Relaxed structures: Immm Nb3B4(001) on Pnnm FeP2(010)

5 cells of Nb3B4(001) on 4 of FeP2(010), with [1-20] along [102]; the film is strained by +4.8% and −1.8% in the plane and −0.7% along its normal. The learned potential PET-MAD placed the film on the substrate, for up to three pairs of terminations. DFT then relaxed up to 6 Å on each side of the interface, with the rest of the substrate held and the rest of the film rigid, and the same atoms of each slab alone.

The interface (40 B, 32 Fe, 30 Nb and 64 P atoms), relaxed in r2SCAN+rVV10:
166
Lattice="5.4215 4.9182 0 -5.4215 4.9182 0 0 0 50.4" pbc="T T F"
P -2.709 4.105 7.698
P 0.001 4.105 7.698
P 2.712 4.105 7.698
P 0.001 9.023 7.698
Fe -1.356 2.541 8.533
Fe 1.354 2.541 8.533
Fe -1.356 7.459 8.533
Fe 1.354 7.459 8.533
P 0.001 0.899 9.145
P -2.71 5.817 9.145
P 0.001 5.817 9.145
P 2.711 5.817 9.145
P -1.356 3.309 10.516
P 1.355 3.309 10.516
P -1.356 8.227 10.516
P 1.355 8.227 10.516
Fe 0.001 0.005 11.231
Fe -2.71 4.923 11.231
Fe 0.001 4.923 11.231
Fe 2.712 4.923 11.231
P -1.354 1.607 11.96
P 1.356 1.607 11.96
P -1.354 6.525 11.96
P 1.356 6.525 11.96
P -2.711 4.078 13.287
P 0 4.078 13.287
P 2.711 4.078 13.287
P 0 8.996 13.287
Fe -1.355 2.459 14.021
Fe 1.355 2.459 14.021
Fe -1.355 7.377 14.021
Fe 1.355 7.377 14.021
P 0 0.84 14.756
P -2.711 5.758 14.756
P 0 5.758 14.756
P 2.711 5.758 14.756
P -1.355 3.299 16.097
P 1.355 3.299 16.097
P -1.355 8.217 16.097
P 1.355 8.217 16.097
Fe 0 0 16.832
Fe -2.711 4.918 16.832
Fe 0 4.918 16.832
Fe 2.711 4.918 16.832
P -1.355 1.619 17.567
P 1.355 1.619 17.567
P -1.355 6.537 17.567
P 1.355 6.537 17.567
P -2.711 4.078 18.908
P 0 4.078 18.908
P 2.711 4.078 18.908
P 0 8.996 18.908
Fe -1.355 2.459 19.642
Fe 1.355 2.459 19.642
Fe -1.355 7.377 19.642
Fe 1.355 7.377 19.642
P 0 0.84 20.377
P -2.711 5.758 20.377
P 0 5.758 20.377
P 2.711 5.758 20.377
P -1.355 3.299 21.718
P 1.355 3.299 21.718
P -1.355 8.217 21.718
P 1.355 8.217 21.718
Fe 0 0 22.453
Fe -2.711 4.918 22.453
Fe 0 4.918 22.453
Fe 2.711 4.918 22.453
P -1.355 1.619 23.188
P 1.355 1.619 23.188
P -1.355 6.537 23.188
P 1.355 6.537 23.188
P -2.713 4.07 24.523
P -0.002 4.078 24.524
P 2.712 4.089 24.537
P 0.005 8.987 24.509
Fe -1.353 2.465 25.256
Fe 1.358 2.474 25.264
Fe -1.362 7.389 25.25
Fe 1.355 7.373 25.262
P 0.008 0.833 25.974
P -2.713 5.76 25.983
P -0.005 5.766 25.995
P 2.725 5.779 26.028
P -1.365 3.336 27.314
P 1.378 3.398 27.336
P -1.343 8.296 27.304
P 1.359 8.232 27.353
Fe -5.404 4.905 28.005
Fe -2.697 4.951 28.045
Fe -0.025 4.941 28.059
Fe 2.754 4.986 28.111
P 1.301 1.607 28.693
P 1.331 6.53 28.716
P -1.468 6.615 28.667
P -1.148 1.693 28.763
Nb 3.855 3.764 30.598
Nb -3.849 4.742 30.65
Nb 0.478 2.831 30.685
Nb -0.504 5.712 30.718
Nb 2.706 6.663 30.737
B -0.543 0.814 31.526
B -1.668 3.775 31.501
B 1.618 4.736 31.51
B -2.732 6.723 31.517
B 0.546 7.712 31.524
B -1.072 2.309 32.39
B 2.184 3.279 32.359
B -2.216 5.243 32.363
B 1.064 6.227 32.408
B -0.012 9.18 32.371
Nb 1.094 1.315 33.294
Nb -3.266 3.284 33.309
Nb -0.009 4.267 33.325
Nb 3.248 5.244 33.289
Nb -1.127 7.218 33.288
B -1.093 2.296 34.201
B 2.159 3.28 34.194
B -2.182 5.248 34.2
B 1.074 6.235 34.207
B -0.015 9.184 34.196
B -0.551 0.821 35.147
B -2.723 6.724 35.147
B 0.526 7.708 35.149
B -1.637 3.772 35.152
B 1.618 4.757 35.152
Nb 0.532 2.788 35.878
Nb 3.785 3.772 35.878
Nb -3.805 4.755 35.878
Nb -0.552 5.739 35.878
Nb 2.701 6.723 35.878
Nb -0.553 0.821 37.709
Nb -1.637 3.772 37.709
Nb 1.616 4.756 37.709
Nb -2.721 6.723 37.709
Nb 0.531 7.707 37.709
B 0.532 2.788 38.423
B 3.785 3.771 38.423
B -3.805 4.755 38.423
B -0.552 5.739 38.423
B 2.701 6.722 38.423
B 1.073 1.312 39.373
B -3.264 3.28 39.373
B -0.012 4.263 39.373
B 3.241 5.247 39.373
B -1.096 7.214 39.373
Nb -1.094 2.296 40.281
Nb 2.159 3.28 40.281
Nb -2.178 5.247 40.281
Nb 1.075 6.231 40.281
Nb -0.01 9.181 40.281
B 1.072 1.313 41.166
B -3.265 3.28 41.166
B -0.012 4.264 41.166
B 3.241 5.247 41.166
B -1.096 7.215 41.166
B 0.53 2.787 42.095
B 3.783 3.771 42.095
B -3.807 4.754 42.095
B -0.554 5.738 42.095
B 2.698 6.722 42.095
Nb -0.553 0.819 42.785
Nb -1.637 3.77 42.785
Nb 1.616 4.754 42.785
Nb -2.721 6.721 42.785
Nb 0.532 7.705 42.785

The strained slab of Immm Nb3B4(001) alone (40 B and 30 Nb atoms), relaxed in r2SCAN+rVV10:
70
Lattice="5.4215 4.9182 0 -5.4215 4.9182 0 0 0 25.6" pbc="T T F"
Nb 0.533 2.829 6.801
Nb 3.786 3.813 6.801
Nb -3.805 4.796 6.801
Nb -0.551 5.78 6.801
Nb 2.701 6.764 6.801
B -0.552 0.862 7.48
B -1.636 3.813 7.48
B 1.617 4.796 7.48
B -2.72 6.764 7.48
B 0.533 7.747 7.481
B -1.094 2.337 8.377
B 2.159 3.321 8.377
B -2.178 5.288 8.377
B 1.075 6.272 8.377
B -0.009 9.223 8.377
Nb 1.075 1.354 9.314
Nb -3.262 3.321 9.314
Nb -0.009 4.305 9.314
Nb 3.243 5.288 9.314
Nb -1.094 7.256 9.314
B -1.094 2.337 10.215
B 2.159 3.321 10.215
B -2.178 5.288 10.215
B 1.075 6.272 10.215
B -0.009 9.223 10.215
B -0.551 0.862 11.16
B -1.636 3.813 11.16
B 1.617 4.797 11.16
B -2.72 6.764 11.16
B 0.533 7.747 11.16
Nb 0.533 2.829 11.885
Nb 3.786 3.813 11.885
Nb -3.804 4.797 11.885
Nb -0.552 5.78 11.885
Nb 2.701 6.764 11.885
Nb -0.552 0.863 13.715
Nb -1.636 3.814 13.715
Nb 1.617 4.797 13.715
Nb -2.721 6.765 13.715
Nb 0.532 7.748 13.715
B 0.533 2.829 14.429
B 3.786 3.813 14.429
B -3.804 4.796 14.429
B -0.551 5.78 14.429
B 2.702 6.764 14.429
B 1.074 1.354 15.379
B -3.264 3.321 15.379
B -0.011 4.305 15.379
B 3.242 5.288 15.379
B -1.095 7.256 15.379
Nb -1.093 2.337 16.287
Nb 2.16 3.321 16.287
Nb -2.177 5.288 16.287
Nb 1.076 6.272 16.287
Nb -0.009 9.223 16.287
B 1.073 1.354 17.172
B -3.264 3.321 17.172
B -0.011 4.305 17.172
B 3.242 5.289 17.172
B -1.095 7.256 17.172
B 0.531 2.828 18.101
B 3.784 3.812 18.101
B -3.806 4.796 18.101
B -0.554 5.779 18.101
B 2.699 6.763 18.101
Nb -0.552 0.861 18.791
Nb -1.636 3.812 18.791
Nb 1.617 4.795 18.791
Nb -2.72 6.762 18.791
Nb 0.533 7.746 18.791
